Relaxed structures from a DFT study of a single Cu adatom on Mo(110) with In in a quarter of its top layer

They can include metastable forms and reference structures, such as a clean host or a free molecule. Learned potentials proposed many of the starting structures, and made any amorphous part.

A clean slab (In4Mo60), relaxed in r2SCAN+rVV10 with the first 32 atoms held:
64
Lattice="10.8887 0 0 -3.6296 10.266 0 0 0 22.2" pbc="T T F"
Mo 0 0 2
Mo 2.722 0 2
Mo 5.444 0 2
Mo 8.166 0 2
Mo -0.907 2.567 2
Mo 1.815 2.567 2
Mo 4.537 2.567 2
Mo 7.259 2.567 2
Mo -1.815 5.133 2
Mo 0.907 5.133 2
Mo 3.63 5.133 2
Mo 6.352 5.133 2
Mo -2.722 7.699 2
Mo 0 7.699 2
Mo 2.722 7.699 2
Mo 5.444 7.699 2
Mo 0.907 1.283 4.223
Mo 3.63 1.283 4.223
Mo 6.352 1.283 4.223
Mo 9.074 1.283 4.223
Mo 0 3.85 4.223
Mo 2.722 3.85 4.223
Mo 5.444 3.85 4.223
Mo 8.166 3.85 4.223
Mo -0.907 6.416 4.223
Mo 1.815 6.416 4.223
Mo 4.537 6.416 4.223
Mo 7.259 6.416 4.223
Mo -1.815 8.983 4.223
Mo 0.907 8.983 4.223
Mo 3.63 8.983 4.223
Mo 6.352 8.983 4.223
Mo 1.824 2.579 6.447
Mo 7.268 2.579 6.447
Mo 3.62 5.12 6.447
Mo 9.065 5.12 6.447
Mo 0.009 7.712 6.447
Mo 5.453 7.712 6.447
Mo 1.806 10.253 6.447
Mo 7.25 10.253 6.447
Mo 2.678 0.032 6.46
Mo 8.122 0.032 6.46
Mo -0.863 2.535 6.46
Mo 4.582 2.535 6.46
Mo 0.863 5.165 6.46
Mo 6.307 5.165 6.46
Mo -2.677 7.668 6.46
Mo 2.767 7.668 6.46
Mo 3.63 1.283 8.531
Mo 9.074 1.283 8.531
Mo 0 3.85 8.531
Mo 5.444 3.85 8.531
Mo 1.815 6.416 8.531
Mo 7.259 6.416 8.531
Mo -1.815 8.983 8.531
Mo 3.63 8.983 8.531
Mo 2.722 3.85 8.569
Mo 8.166 3.85 8.569
Mo 0.907 8.983 8.569
Mo 6.352 8.983 8.569
In 0.907 1.283 9.211
In 6.352 1.283 9.211
In -0.907 6.416 9.211
In 4.537 6.416 9.211

A clean slab (In4Mo60), relaxed in PBEsol with the first 32 atoms held:
64
Lattice="10.8412 0 0 -3.6138 10.2212 0 0 0 22.1032" pbc="T T F"
Mo 0 0 1.991
Mo 2.71 0 1.991
Mo 5.421 0 1.991
Mo 8.131 0 1.991
Mo -0.903 2.555 1.991
Mo 1.807 2.555 1.991
Mo 4.517 2.555 1.991
Mo 7.228 2.555 1.991
Mo -1.807 5.111 1.991
Mo 0.903 5.111 1.991
Mo 3.614 5.111 1.991
Mo 6.324 5.111 1.991
Mo -2.71 7.666 1.991
Mo 0 7.666 1.991
Mo 2.71 7.666 1.991
Mo 5.421 7.666 1.991
Mo 0.903 1.278 4.204
Mo 3.614 1.278 4.204
Mo 6.324 1.278 4.204
Mo 9.034 1.278 4.204
Mo 0 3.833 4.204
Mo 2.71 3.833 4.204
Mo 5.421 3.833 4.204
Mo 8.131 3.833 4.204
Mo -0.903 6.388 4.204
Mo 1.807 6.388 4.204
Mo 4.517 6.388 4.204
Mo 7.228 6.388 4.204
Mo -1.807 8.944 4.204
Mo 0.903 8.944 4.204
Mo 3.614 8.944 4.204
Mo 6.324 8.944 4.204
Mo 2.669 0.029 6.424
Mo 8.09 0.029 6.424
Mo -0.862 2.526 6.424
Mo 4.558 2.526 6.424
Mo 1.814 2.566 6.416
Mo 7.235 2.566 6.416
Mo 0.862 5.14 6.424
Mo 3.606 5.1 6.416
Mo 6.283 5.14 6.424
Mo 9.027 5.1 6.416
Mo -2.669 7.637 6.424
Mo 2.752 7.637 6.424
Mo 0.007 7.676 6.416
Mo 5.428 7.676 6.416
Mo 1.799 10.211 6.416
Mo 7.22 10.211 6.416
Mo 3.614 1.278 8.485
Mo 9.034 1.278 8.485
Mo 0 3.833 8.485
Mo 2.71 3.833 8.526
Mo 5.421 3.833 8.485
Mo 8.131 3.833 8.526
Mo 1.807 6.388 8.485
Mo 7.228 6.388 8.485
Mo -1.807 8.944 8.485
Mo 0.903 8.944 8.526
Mo 3.614 8.944 8.485
Mo 6.324 8.944 8.526
In 0.903 1.278 9.193
In 6.324 1.278 9.193
In -0.903 6.388 9.193
In 4.517 6.388 9.193

A clean slab (In4Mo60), relaxed in RPBE with the first 32 atoms held:
64
Lattice="10.9981 0 0 -3.666 10.3691 0 0 0 22.4231" pbc="T T F"
Mo 0 0 2.02
Mo 2.749 0 2.02
Mo 5.499 0 2.02
Mo 8.249 0 2.02
Mo -0.916 2.592 2.02
Mo 1.833 2.592 2.02
Mo 4.583 2.592 2.02
Mo 7.332 2.592 2.02
Mo -1.833 5.185 2.02
Mo 0.916 5.185 2.02
Mo 3.666 5.185 2.02
Mo 6.416 5.185 2.02
Mo -2.749 7.777 2.02
Mo 0 7.777 2.02
Mo 2.75 7.777 2.02
Mo 5.499 7.777 2.02
Mo 0.916 1.296 4.265
Mo 3.666 1.296 4.265
Mo 6.416 1.296 4.265
Mo 9.165 1.296 4.265
Mo 0 3.888 4.265
Mo 2.749 3.888 4.265
Mo 5.499 3.888 4.265
Mo 8.249 3.888 4.265
Mo -0.916 6.481 4.265
Mo 1.833 6.481 4.265
Mo 4.582 6.481 4.265
Mo 7.332 6.481 4.265
Mo -1.833 9.073 4.265
Mo 0.916 9.073 4.265
Mo 3.666 9.073 4.265
Mo 6.416 9.073 4.265
Mo 2.705 0.031 6.522
Mo 8.204 0.031 6.522
Mo -0.872 2.561 6.522
Mo 1.842 2.605 6.512
Mo 4.627 2.561 6.522
Mo 7.341 2.605 6.512
Mo 0.872 5.216 6.522
Mo 3.657 5.172 6.512
Mo 6.371 5.216 6.522
Mo 9.156 5.172 6.512
Mo -2.705 7.745 6.522
Mo 2.794 7.745 6.522
Mo 0.009 7.789 6.512
Mo 5.508 7.789 6.512
Mo 1.824 10.356 6.512
Mo 7.323 10.356 6.512
Mo 3.666 1.296 8.606
Mo 9.165 1.296 8.606
Mo 0 3.888 8.606
Mo 2.749 3.888 8.648
Mo 5.499 3.888 8.606
Mo 8.249 3.888 8.648
Mo 1.833 6.481 8.606
Mo 7.332 6.481 8.606
Mo -1.833 9.073 8.606
Mo 0.916 9.073 8.648
Mo 3.666 9.073 8.606
Mo 6.416 9.073 8.648
In 0.916 1.296 9.388
In 6.416 1.296 9.388
In -0.916 6.481 9.388
In 4.582 6.481 9.388
